Relaxed structures from a DFT study of an O vacancy near the interface of HfO2/SiO2 on Si(110)

They can include metastable forms and reference structures, such as a clean host or a free molecule. Learned potentials proposed many of the starting structures, and made any amorphous part.

A reaction's end (H6Hf34O129Si122), relaxed in r2SCAN:
291
Lattice="10.8885 0 0 0 11.549 0 -0.6497 0.8591 35.8661" pbc="T T T"
Si 2.393 5.821 0.149
Si 8.01 5.957 0.246
Si 6.695 7.927 0.234
Si 2.539 9.83 0.241
Si 6.748 3.919 0.324
Si 1.173 7.877 0.311
Si 7.888 9.99 0.305
Si 2.571 2.093 0.434
Si 6.48 0.329 0.491
Si 8.083 2.002 0.496
Si 1.095 3.901 0.481
Si 1.216 0.184 0.551
Si 3.915 5.916 2.06
Si 9.323 5.931 2.245
Si 5.293 7.86 2.162
Si 3.873 9.752 2.214
Si 9.317 9.804 2.238
Si 3.915 2.131 2.347
Si 5.341 4.02 2.252
Si 10.712 7.867 2.269
Si 10.752 0.121 2.445
Si 5.166 0.157 2.371
Si 9.422 2.048 2.393
Si 10.682 4.005 2.389
Si 2.579 5.932 4.088
Si 6.606 7.839 4.139
Si 6.626 0.13 4.212
Si 2.53 2.105 4.245
Si 7.971 2.062 4.235
Si 1.191 4.035 4.248
Si 6.646 4.015 4.209
Si 7.994 5.94 4.185
Si 1.175 7.835 4.196
Si 2.552 9.74 4.189
Si 7.983 9.754 4.181
Si 1.233 0.132 4.303
Si 3.919 2.074 6.141
Si 5.274 4 6.122
Si 3.904 5.92 6.07
Si 9.337 5.927 6.121
Si 5.269 7.835 6.077
Si 10.725 7.829 6.137
Si 3.92 9.753 6.116
Si 9.348 9.751 6.118
Si 5.267 11.687 6.122
Si 9.351 2.066 6.157
Si 10.704 4.007 6.151
Si 10.71 11.681 6.168
Si 2.565 5.89 8.035
Si 7.963 5.925 8.033
Si 6.593 7.836 8.016
Si 7.969 9.749 8.038
Si 1.216 11.669 8.05
Si 6.616 11.685 8.042
Si 2.558 2.064 8.063
Si 7.989 2.061 8.09
Si 1.192 3.981 8.052
Si 6.622 3.983 8.056
Si 1.212 7.831 8.052
Si 2.571 9.746 8.061
Si 9.387 5.931 9.893
Si 5.225 7.804 9.939
Si 5.236 11.676 9.947
Si 10.701 11.662 9.915
Si 3.869 2.058 10.027
Si 9.408 2.063 9.992
Si 5.3 3.944 10.01
Si -0.165 4.024 9.961
Si 3.903 5.86 10.003
Si -0.152 7.844 9.964
Si 9.341 9.746 9.959
Si 3.878 9.752 10.043
Si 6.868 3.933 11.809
Si 8.139 5.88 11.846
Si 6.664 7.719 11.777
Si 6.636 11.679 11.815
Si 2.356 2.165 11.871
Si 2.532 5.88 11.941
Si 1.208 7.803 11.89
Si 7.93 9.692 11.859
Si 1.115 11.706 11.863
Si 8.115 1.932 11.962
Si 0.99 4.051 11.989
Si 2.48 9.777 12.002
Si 10.305 11.549 13.448
Si 5.398 4.058 13.54
Si 5.132 0.377 13.575
Si 3.847 2.309 13.621
Si 5.35 7.937 13.685
Si 4.041 5.938 13.78
Si -0.126 7.618 13.793
Si 9.346 9.466 13.756
Si 4.075 9.867 13.755
Si 9.367 5.731 13.852
Si 9.165 1.869 14.176
Si -0.126 3.741 14.218
H 0.964 2.703 14.383
H 1.703 0.693 14.749
H 5.876 0.611 14.813
H 8.344 6.036 14.906
O 6.305 8.291 14.977
O 3.381 2.702 15.193
O 5.673 3.959 15.21
O 0.739 7.782 15.218
O 3.493 5.406 15.275
O 8.698 9.285 15.261
O 8.14 1.467 15.416
O 3.824 9.711 15.391
O 0.291 4.421 15.713
Si 4.151 4.003 15.87
Si 7.227 9.19 15.947
O 0.636 10.322 15.892
O 6.811 10.753 16.142
Si 1.436 11.731 16.098
Si 0.863 8.805 16.452
Si 7.558 0.562 16.653
O 0.54 1.195 16.946
Si 3.42 9.944 16.921
O 2.756 11.425 16.984
Si -0.055 4.6 17.244
O 2.306 8.783 17.197
O 9.509 5.518 17.442
O 7.167 8.466 17.368
O 6.477 1.399 17.549
O 4.092 3.946 17.464
O -0.222 8.512 17.606
O 8.768 11.67 17.639
O 10.465 3.234 18.034
O 1.181 5.312 18.021
O 4.515 9.902 18.109
Si 0.499 1.963 18.357
O 7.093 5.937 18.667
Si 8.685 5.842 18.763
O 1.941 2.353 19.006
Si 6.481 1.843 19.118
O 9.019 7.421 19.195
Hf 6.853 7.979 19.218
Si 10.471 8.193 19.163
O 7.29 3.205 19.325
Hf 3.623 3.785 19.369
Hf 9.101 11.218 19.518
O -0.101 1.045 19.594
Si 1.311 5.725 19.6
O 4.778 7.936 19.695
Si 4.22 9.507 19.676
O 4.976 2.11 19.76
O 0.683 7.212 19.801
O 2.893 5.707 19.894
O 7.701 9.688 19.876
O 7.236 0.67 19.997
O 10.356 9.557 20.025
O 8.998 5.04 20.131
O 2.725 9.833 20.14
O 0.592 4.612 20.506
O 5.025 4.797 20.525
Hf 7.006 4.58 20.731
O 5.224 10.164 20.757
O 6.701 6.746 21.029
Hf 1.615 1.483 21.065
O 2.973 3.006 21.147
Hf 4.479 6.662 21.425
Hf 6.906 10.804 21.623
O 9.02 11.357 21.558
O 3.184 12.066 21.779
Hf 4.587 2.154 21.977
Hf 10.103 4.766 21.966
O 3.088 8.002 22.039
O 0.724 11.237 21.992
O 6.4 3.088 22.061
O 9.565 7.439 22.105
Hf 9.993 9.46 22.236
Hf 2.488 10.032 22.153
O 8.064 5.059 22.562
O 7.812 9.229 22.575
O 5.654 12.059 22.63
O 9.466 2.941 22.685
O 1.023 2.19 22.82
O 3.402 5.614 22.827
Hf 7.733 7.154 22.83
O 0.943 8.82 22.963
O 0.536 5.588 23.073
O 5.613 7.443 23.118
Hf 10.136 0.928 23.229
Hf 1.796 7.029 23.494
O 3.761 2.925 23.728
Hf 7.593 2.972 23.751
O 3.793 10.063 23.763
O 8.243 1.04 23.904
O 9.784 10.531 23.891
O 5.989 4.721 24.455
Hf 4.022 4.857 24.55
Hf 4.89 8.537 24.63
O 6.306 10.174 24.609
Hf 4.981 11.728 24.581
Hf 1.907 2.326 24.744
O 6.057 1.924 24.802
O 8.345 6.779 24.771
O 3.343 7.175 24.864
O 0.19 1.18 25.012
O 3.136 0.806 25.26
O 2.083 4.305 25.286
O 0.694 6.862 25.398
Hf 8.289 10.581 25.415
O 7.973 3.564 25.657
Hf 7.16 5.487 26.027
O 5.875 7.122 26.009
O 9.742 9.272 26.017
Hf 9.803 7.389 26.144
O 8.872 12.072 26.497
O 4.521 9.277 26.609
O 5.282 11.838 26.64
Hf 6.466 2.377 26.745
O 3.898 5.444 26.656
Hf 1.752 5.703 26.819
O 1.602 2.075 26.89
O 7.377 9.847 27.064
Hf -0.1 12.094 27.052
O 4.412 2.595 27.184
O 8.581 6.179 27.349
Hf 3.264 0.825 27.415
O 6.242 4.307 27.412
O 1.746 10.869 27.379
Hf 4.464 7.373 27.463
O 0.143 4.694 27.574
O 2.452 7.575 27.621
Hf 5.743 10.236 27.93
O -0.125 7.446 28.009
Hf 1.126 9.071 28.266
Hf 4.403 4.206 28.419
O 6.815 1.668 28.529
O -0.423 1.774 28.496
O 2.462 4.583 28.486
O -0.504 10.474 28.468
Hf 1.043 3.065 28.705
O 5.36 8.532 28.948
Hf 9.772 5.694 28.987
O 4.904 6.087 29.029
O 4.303 11.465 29.02
O 2.639 1.857 29.269
O 8.253 4.643 29.74
O 8.032 11.31 29.653
Si 9.498 10.647 29.822
Si 7.31 1.179 29.973
O 0.19 4.352 30.135
O 1.738 9 30.078
O 4.701 3.311 30.3
O 9.185 9.174 30.308
Hf 4.108 1.161 30.602
O 8.347 2.208 30.635
Hf 5.354 7.231 30.64
O 9.753 6.753 30.662
O 6.034 0.929 30.927
O -0.473 11.469 30.863
O 7.223 7.532 31.045
Si 8.173 3.758 31.082
Si 8.781 7.91 31.203
O 3.99 8.416 31.38
Si 2.394 8.495 31.487
O 0.422 2.309 31.625
Si 0.053 3.895 31.702
Si 5.193 4.052 31.708
O 4.822 5.599 31.712
O 6.789 3.91 31.896
O 1.803 7.035 31.872
Si -0.223 0.889 32.115
O 9.394 4.089 32.122
O 3.288 11.764 32.117
O 1.116 4.651 32.653
O 8.994 8.356 32.745
O 1.978 9.498 32.673
O 4.415 3.077 32.78
O 9.277 1.096 32.912
Si 1.296 6.196 33.147
Si 2.275 11.018 33.134
O 0.857 11.785 33.107
O -0.173 6.631 33.633
Si 9.578 7.673 34.066
Si 4.342 3.016 34.412
O 2.282 6.405 34.44
Si 8.943 1.115 34.483
O 2.749 10.929 34.696
O 8.42 6.857 34.849
O 8.121 2.457 34.895
O 2.797 3.015 34.89
O 5.098 4.367 34.924
H 5.134 8.758 34.915
O 8.156 11.29 34.859
O 5.028 1.647 34.962
O 10.242 8.817 34.999
O -0.54 1.208 35.235
H -0.488 4.587 35.199

A reaction's end (H6Hf34O129Si122), relaxed in r2SCAN:
291
Lattice="10.8885 0 0 0 11.549 0 -0.6497 0.8591 35.8661" pbc="T T T"
Si 2.355 5.83 0.184
Si 6.713 3.933 0.35
Si 7.974 5.975 0.262
Si 1.136 7.888 0.331
Si 6.652 7.944 0.266
Si 2.509 9.839 0.268
Si 7.846 10.007 0.331
Si 6.442 0.346 0.519
Si 8.051 2.015 0.526
Si 2.533 2.104 0.456
Si 1.054 3.913 0.526
Si 1.188 0.187 0.615
Si 3.872 5.931 2.094
Si 5.248 7.879 2.194
Si 3.829 9.773 2.248
Si 5.297 4.032 2.277
Si 9.277 5.95 2.267
Si 10.666 7.889 2.288
Si 9.277 9.83 2.265
Si 5.122 0.179 2.396
Si 3.863 2.145 2.379
Si 9.382 2.063 2.429
Si 10.637 4.022 2.437
Si 10.719 0.141 2.53
Si 2.523 5.953 4.115
Si 6.575 0.154 4.238
Si 6.592 4.03 4.239
Si 7.938 5.961 4.207
Si 1.127 7.862 4.215
Si 6.553 7.868 4.172
Si 2.5 9.769 4.225
Si 7.937 9.783 4.206
Si 2.476 2.119 4.285
Si 7.928 2.08 4.267
Si 1.143 4.052 4.302
Si 1.173 0.153 4.429
Si 5.21 0.166 6.143
Si 5.202 4.023 6.144
Si 3.838 5.944 6.094
Si 9.299 5.951 6.129
Si 5.197 7.861 6.102
Si 9.296 9.782 6.147
Si 3.846 2.087 6.187
Si 9.302 2.088 6.194
Si 10.652 4.025 6.21
Si 10.671 7.864 6.151
Si 3.85 9.793 6.161
Si 10.662 0.157 6.349
Si 2.481 5.924 8.05
Si 7.938 5.948 8.037
Si 6.542 7.84 8.015
Si 7.895 9.762 8.037
Si 6.571 11.718 8.049
Si 2.477 2.069 8.12
Si 7.921 2.108 8.097
Si 1.136 4.001 8.126
Si 6.566 4.03 8.059
Si 1.158 7.878 8.061
Si 2.491 9.81 8.113
Si 1.092 11.703 8.356
Si 9.39 5.967 9.887
Si 5.148 7.81 9.907
Si 3.85 2.096 10.018
Si 9.28 2.13 10.024
Si 5.214 4.016 9.983
Si 3.805 5.887 10.005
Si 10.7 7.904 9.973
Si 9.226 9.748 9.966
Si 3.87 9.777 10.025
Si 5.208 11.712 9.955
Si 10.676 4.027 10.059
Si 10.466 11.695 10.301
Si 6.575 7.756 11.722
Si 6.75 4.062 11.767
Si 8.055 5.968 11.757
Si 7.831 9.694 11.846
Si 6.615 11.737 11.807
Si 7.951 2.106 11.939
Si 2.435 2.184 11.905
Si 1.203 7.833 11.886
Si 2.51 5.909 12.009
Si 2.622 9.71 12.027
Si 1.006 4.02 12.101
Si 1.725 11.708 12.791
Si 10.366 11.613 12.865
Si 5.172 0.422 13.597
Si 3.94 2.401 13.615
Si 5.41 4.173 13.585
Si 9.357 9.601 13.621
Si -0.166 7.73 13.749
Si 5.444 7.926 13.716
Si 9.226 5.915 13.773
Si 4.225 9.841 13.776
Si 4.03 6.009 13.857
Si 9.175 1.839 13.962
Si 10.432 3.926 14.069
H 2.362 11.742 14.148
H 5.976 0.724 14.784
H 8.251 6.098 14.886
O 6.522 8.235 14.921
O 3.368 2.789 15.152
O 0.694 7.83 15.181
O 8.786 9.504 15.179
O 8.326 1.353 15.321
O 5.69 4.038 15.254
H 0.994 1.391 15.437
O 3.493 5.476 15.358
O 3.965 9.601 15.396
O 0.299 4.222 15.533
O 0.623 10.398 15.703
Si 4.155 4.048 15.889
Si 7.338 9.242 15.889
O 6.811 10.769 16.104
Si 1.265 11.781 16.279
Si 0.819 8.918 16.361
Si 7.624 0.555 16.589
O 2.826 11.532 16.659
Si 3.425 10.032 16.834
Si 0.004 4.415 17.1
O 2.244 8.944 17.138
O 7.29 8.514 17.315
O 9.56 5.311 17.384
O 6.568 1.438 17.483
O 4.103 3.9 17.474
O -0.263 8.646 17.526
O 8.774 11.639 17.63
O 0.556 0.47 17.721
O -0.28 2.961 17.751
O 1.221 5.141 17.886
O 4.462 9.999 18.074
Si 0.506 1.838 18.572
O 7.158 5.925 18.581
Si 8.747 5.776 18.683
Si 6.549 1.825 19.075
O 1.97 2.291 19.097
O 9.1 7.364 19.081
Hf 6.932 7.964 19.145
Si 10.519 8.197 19.063
O 7.341 3.196 19.297
Hf 3.681 3.735 19.384
Si 1.346 5.658 19.448
Hf 9.188 11.217 19.497
O 0.756 7.169 19.567
O 4.844 7.968 19.632
Si 4.255 9.535 19.63
O 5.049 2.074 19.752
O 2.917 5.649 19.786
O 7.781 9.662 19.838
O -0.221 1.283 19.935
O 7.313 0.653 19.953
O 10.422 9.519 20
O 9.033 5.013 20.082
O 2.77 9.837 20.152
O 0.607 4.592 20.399
O 5.073 4.805 20.489
Hf 7.051 4.566 20.701
O 5.276 10.197 20.692
O 6.76 6.739 20.973
Hf 1.676 1.492 21.164
O 3.06 2.995 21.19
Hf 4.542 6.67 21.388
O 9.059 11.302 21.549
Hf 6.964 10.774 21.573
Hf 10.155 4.729 21.907
O 3.248 12.05 21.861
Hf 4.664 2.118 22.004
O 6.456 3.081 22.045
O 3.133 7.98 22.006
O 0.785 11.225 22.021
O 9.615 7.416 22.052
Hf 10.033 9.431 22.212
Hf 2.541 10.013 22.158
O 8.126 5.046 22.521
O 7.846 9.194 22.539
O 5.744 12.019 22.632
O 9.514 2.921 22.676
O 3.474 5.598 22.788
Hf 7.787 7.133 22.789
O 1.068 2.21 22.882
O 0.989 8.789 22.945
O 0.598 5.563 22.995
O 5.662 7.425 23.077
Hf 10.177 0.902 23.234
Hf 1.849 6.999 23.458
O 3.816 2.904 23.748
Hf 7.651 2.954 23.739
O 3.862 10.025 23.76
O 8.305 1.032 23.922
O 9.808 10.491 23.879
O 6.036 4.717 24.43
Hf 4.068 4.846 24.529
Hf 4.956 8.502 24.62
O 6.373 10.134 24.625
Hf 5.051 11.687 24.584
O 8.387 6.792 24.747
O 6.099 1.907 24.783
Hf 1.969 2.296 24.777
O 3.395 7.148 24.832
O 0.243 1.129 25.021
O 3.205 0.767 25.277
O 2.127 4.286 25.28
O 0.732 6.819 25.369
Hf 8.351 10.54 25.431
O 8.016 3.551 25.643
Hf 7.205 5.474 26.003
O 5.912 7.099 26.001
O 9.843 9.268 26.041
Hf 9.854 7.376 26.125
O 8.909 12.038 26.513
O 4.574 9.26 26.603
O 5.372 11.822 26.647
Hf 6.502 2.363 26.731
O 3.93 5.431 26.65
Hf 1.786 5.679 26.813
O 1.648 2.044 26.9
O 7.439 9.771 27.068
Hf -0.058 12.063 27.061
O 4.446 2.568 27.183
O 8.631 6.157 27.322
Hf 3.314 0.792 27.422
O 6.266 4.303 27.377
O 1.781 10.844 27.392
Hf 4.497 7.355 27.459
O 0.182 4.661 27.576
O 2.488 7.561 27.61
Hf 5.808 10.202 27.927
O -0.077 7.406 27.992
Hf 1.148 9.048 28.268
Hf 4.445 4.186 28.412
O 6.842 1.736 28.547
O -0.385 1.751 28.498
O 2.503 4.551 28.478
O -0.471 10.455 28.5
Hf 1.077 3.043 28.715
Hf 9.801 5.671 28.976
O 4.932 6.068 29.028
O 5.387 8.513 28.953
O 4.355 11.44 29.021
O 2.666 1.815 29.275
O 8.036 11.323 29.6
O 8.277 4.625 29.729
Si 9.489 10.636 29.825
Si 7.327 1.189 29.971
O 0.219 4.337 30.141
O 1.737 8.972 30.088
O 4.701 3.29 30.307
O 9.119 9.172 30.299
Hf 4.128 1.134 30.607
O 9.766 6.759 30.633
Hf 5.356 7.212 30.647
O 8.371 2.196 30.659
O 6.058 0.921 30.93
O -0.517 11.454 30.902
Si 8.183 3.753 31.08
O 7.226 7.479 31.067
Si 8.778 7.891 31.196
O 3.987 8.394 31.386
Si 2.392 8.485 31.505
O 0.412 2.298 31.639
Si 0.058 3.888 31.709
Si 5.19 4.039 31.713
O 4.811 5.583 31.713
O 6.791 3.907 31.882
O 1.786 7.037 31.912
Si -0.243 0.886 32.14
O 9.399 4.101 32.119
O 3.289 11.769 32.137
O 1.11 4.645 32.674
O 9.007 8.344 32.734
O 1.987 9.505 32.681
O 4.411 3.081 32.801
O 9.274 1.114 32.959
O 0.846 11.783 33.126
Si 1.274 6.189 33.179
Si 2.269 11.024 33.153
O -0.201 6.61 33.664
Si 9.556 7.671 34.074
Si 4.313 3.03 34.432
Si 8.912 1.117 34.523
O 2.251 6.402 34.479
O 2.722 10.938 34.723
O 8.1 2.467 34.93
O 2.767 3.028 34.914
O 5.066 4.381 34.948
O 8.377 6.885 34.858
H 5.094 8.781 34.944
O 8.097 11.3 34.871
O 4.995 1.661 34.987
O 10.222 8.82 35.003
O -0.593 1.171 35.318
H -0.543 4.604 35.254

A reaction's end (H6Hf34O129Si122), relaxed in r2SCAN:
291
Lattice="10.8885 0 0 0 11.549 0 -0.6497 0.8591 35.8661" pbc="T T T"
Si 2.425 5.854 0.161
Si 2.566 9.865 0.248
Si 8.043 5.997 0.285
Si 1.2 7.91 0.312
Si 6.74 7.977 0.266
Si 7.934 10.04 0.342
Si 6.782 3.961 0.352
Si 6.524 0.379 0.523
Si 2.61 2.137 0.474
Si 8.129 2.052 0.523
Si 1.132 3.943 0.536
Si 1.256 0.228 0.572
Si 3.954 5.966 2.079
Si 5.334 7.912 2.188
Si 3.912 9.805 2.225
Si 5.381 4.07 2.281
Si 9.365 5.982 2.278
Si 10.756 7.917 2.287
Si 9.363 9.857 2.274
Si 5.21 0.208 2.402
Si 9.468 2.101 2.424
Si 3.959 2.181 2.381
Si 10.727 4.059 2.449
Si 10.799 0.174 2.477
Si 2.629 5.991 4.119
Si 6.675 0.189 4.242
Si 6.695 4.074 4.234
Si 8.041 6.001 4.217
Si 1.224 7.896 4.215
Si 6.651 7.9 4.167
Si 2.602 9.8 4.21
Si 8.032 9.813 4.218
Si 1.278 0.19 4.343
Si 8.023 2.122 4.268
Si 2.577 2.161 4.279
Si 1.242 4.094 4.311
Si 5.33 4.066 6.15
Si 3.96 5.986 6.1
Si 9.396 5.995 6.146
Si 5.324 7.902 6.108
Si 3.974 9.823 6.139
Si 5.323 0.205 6.152
Si 10.763 0.198 6.22
Si 3.974 2.14 6.165
Si 9.405 2.134 6.194
Si 10.759 4.074 6.227
Si -0.107 7.9 6.161
Si 9.398 9.817 6.158
Si 6.655 7.903 8.043
Si 1.262 0.2 8.117
Si 6.676 0.212 8.072
Si 2.614 2.135 8.083
Si 8.052 2.134 8.129
Si 1.255 4.057 8.144
Si 6.684 4.057 8.082
Si 2.623 5.97 8.069
Si 8.033 5.994 8.056
Si 1.279 7.913 8.071
Si 2.629 9.836 8.086
Si 8.029 9.823 8.086
Si 9.478 6.012 9.906
Si 3.93 2.14 10.028
Si 9.469 2.134 10.04
Si 5.348 4.032 10.025
Si 3.95 5.935 10.04
Si -0.078 7.935 9.983
Si 5.277 7.89 9.955
Si 9.415 9.831 10.003
Si -0.111 11.743 10.02
Si 5.316 11.764 9.986
Si -0.106 4.084 10.081
Si 3.951 9.84 10.055
Si 6.921 4.032 11.806
Si 8.145 6.001 11.784
Si 6.74 7.866 11.766
Si 6.757 11.785 11.834
Si 2.434 2.196 11.881
Si 1.28 7.886 11.91
Si 8.055 9.807 11.931
Si 8.185 2.071 12.004
Si 2.573 5.951 11.994
Si 2.578 9.857 12.015
Si 1.178 11.749 11.976
Si 1.067 4.077 12.15
Si 5.475 4.206 13.546
Si 5.252 0.496 13.561
Si 3.97 2.441 13.559
Si 5.42 8.02 13.654
Si 4.202 9.972 13.742
Si 9.298 5.97 13.807
Si 4.097 6.058 13.793
Si -0.082 7.769 13.791
Si 9.453 9.648 13.848
Si -0.117 11.62 13.956
H 2.479 0.612 14.187
Si 9.268 1.874 14.159
Si 10.479 3.977 14.181
H 2.833 0.741 14.83
H 5.929 0.781 14.83
H 8.293 6.193 14.885
O 6.372 8.278 14.961
O 3.402 2.863 15.093
O 5.722 4.064 15.22
O 0.792 7.8 15.212
O 3.557 5.546 15.298
O 8.735 9.282 15.295
O 8.241 1.496 15.42
O 3.992 9.753 15.372
O 0.285 4.236 15.686
Si 4.185 4.112 15.843
Si 7.247 9.217 15.932
O 6.834 10.786 16.059
Si 0.91 11.425 16.093
Si 7.588 0.576 16.614
Si 0.873 8.554 16.63
O 0.223 10.039 16.603
O 2.448 11.296 16.663
Si 3.357 9.963 16.819
O 0.401 1.149 16.916
O 2.412 8.673 17.107
Si -0.135 4.479 17.221
O 4.089 3.972 17.429
O 9.397 5.367 17.354
O 7.125 8.519 17.367
O 6.497 1.403 17.509
O 8.746 11.621 17.633
O 0.042 7.826 17.774
O 10.392 3.138 18.04
O 1.056 5.199 18.056
O 4.377 10.075 18.075
Si 0.458 1.879 18.34
O 7.023 5.876 18.624
Si 8.613 5.744 18.696
O 1.922 2.271 18.943
Si 6.489 1.793 19.093
O 8.948 7.32 19.154
Hf 6.814 7.928 19.187
O 7.28 3.16 19.327
Hf 3.628 3.705 19.32
Si 10.466 7.933 19.297
Hf 9.107 11.098 19.48
O -0.112 0.958 19.587
O 4.729 7.958 19.611
Si 4.168 9.537 19.612
O 4.975 2.05 19.727
Si 1.214 5.481 19.666
O 2.802 5.568 19.886
O 7.693 9.605 19.887
O 7.242 0.607 19.952
O 10.367 9.4 19.974
O 8.972 4.979 20.082
O 0.505 6.887 20.11
O 2.673 9.803 20.124
O 0.555 4.27 20.51
O 4.99 4.772 20.466
Hf 6.961 4.545 20.711
O 5.192 10.172 20.69
Hf 1.566 1.472 21.043
O 6.643 6.716 20.998
O 2.961 2.95 21.104
Hf 4.423 6.638 21.374
O 9.005 11.286 21.516
Hf 6.875 10.769 21.582
O 3.129 12.033 21.768
Hf 10.054 4.656 21.925
Hf 4.548 2.098 21.961
O 6.35 3.055 22.043
O 3.035 7.962 21.997
O 0.678 11.204 21.984
O 9.487 7.445 22.089
Hf 2.436 10 22.128
Hf 9.944 9.428 22.232
O 8.028 5.025 22.518
O 7.741 9.214 22.592
O 5.618 12.006 22.615
O 9.408 2.876 22.686
O 0.981 2.16 22.811
O 3.372 5.574 22.774
Hf 7.677 7.123 22.809
O 0.899 8.78 22.942
O 0.483 5.545 22.988
O 5.551 7.407 23.081
Hf 10.104 0.878 23.222
Hf 1.743 6.979 23.44
O 3.724 2.889 23.701
Hf 7.537 2.91 23.738
O 3.745 10.019 23.739
O 8.192 0.973 23.872
O 9.752 10.493 23.888
O 5.951 4.683 24.435
Hf 3.985 4.835 24.514
Hf 4.837 8.492 24.606
O 6.245 10.123 24.628
Hf 4.934 11.678 24.564
Hf 1.873 2.295 24.723
O 8.3 6.732 24.745
O 6.015 1.876 24.79
O 3.292 7.113 24.82
O 0.154 1.149 25
O 3.095 0.773 25.242
O 2.052 4.277 25.251
O 0.649 6.811 25.354
Hf 8.237 10.546 25.4
O 7.928 3.52 25.635
Hf 7.121 5.446 26.007
O 5.833 7.085 25.984
O 9.671 9.223 25.995
Hf 9.763 7.343 26.115
O 8.841 12.039 26.473
O 3.868 5.41 26.635
O 4.469 9.233 26.59
O 5.228 11.807 26.626
Hf 6.424 2.34 26.734
Hf 1.724 5.675 26.785
O 1.567 2.054 26.873
Hf -0.139 12.073 27.041
O 7.338 9.845 27.072
O 4.379 2.565 27.179
O 8.548 6.141 27.325
Hf 3.223 0.801 27.399
O 6.209 4.272 27.401
O 1.711 10.84 27.363
Hf 4.431 7.334 27.45
O 0.115 4.675 27.555
O 2.416 7.542 27.596
Hf 5.686 10.205 27.907
O -0.161 7.429 27.983
Hf 1.097 9.044 28.257
Hf 4.37 4.179 28.412
O 6.798 1.631 28.512
O -0.459 1.76 28.479
O 2.432 4.56 28.461
O 10.363 10.459 28.464
Hf 1.011 3.048 28.691
O 5.327 8.499 28.927
Hf 9.75 5.681 28.971
O 4.879 6.057 29.02
O 4.266 11.439 29.007
O 2.611 1.842 29.252
O 8.238 4.623 29.722
O 8.025 11.29 29.668
Si 9.494 10.639 29.83
Si 7.294 1.157 29.963
O 0.179 4.351 30.12
O 1.725 8.978 30.065
O 4.668 3.298 30.308
O 9.211 9.166 30.331
Hf 4.088 1.145 30.579
O 8.327 2.191 30.625
Hf 5.344 7.22 30.625
O 9.729 6.735 30.652
O 6.011 0.915 30.91
O -0.48 11.478 30.862
O 7.211 7.546 31.033
Si 8.162 3.743 31.068
Si 8.774 7.899 31.206
O 3.984 8.408 31.365
Si 2.388 8.49 31.479
O 0.427 2.312 31.609
Si 0.047 3.898 31.69
Si 5.181 4.048 31.707
O 4.815 5.596 31.704
O 6.779 3.904 31.879
O 1.799 7.034 31.879
Si -0.222 0.898 32.112
O 9.386 4.079 32.104
O 3.282 11.769 32.108
O 1.106 4.652 32.649
O 1.981 9.503 32.662
O 4.424 3.102 32.813
O 8.987 8.335 32.753
O 9.293 1.128 32.929
Si 2.274 11.022 33.129
O 0.856 11.787 33.103
Si 1.299 6.193 33.155
O -0.166 6.629 33.648
Si 9.595 7.683 34.078
Si 4.373 3.058 34.443
O 2.29 6.407 34.446
Si 8.986 1.162 34.507
O 2.757 10.945 34.688
O 8.164 2.503 34.922
O 2.831 3.066 34.929
O 5.137 4.408 34.949
O 8.448 6.881 34.887
H 5.184 8.811 34.943
O 8.208 11.336 34.901
O 5.061 1.691 34.998
O -0.613 8.837 34.992
O -0.489 1.268 35.246
H -0.467 4.622 35.267
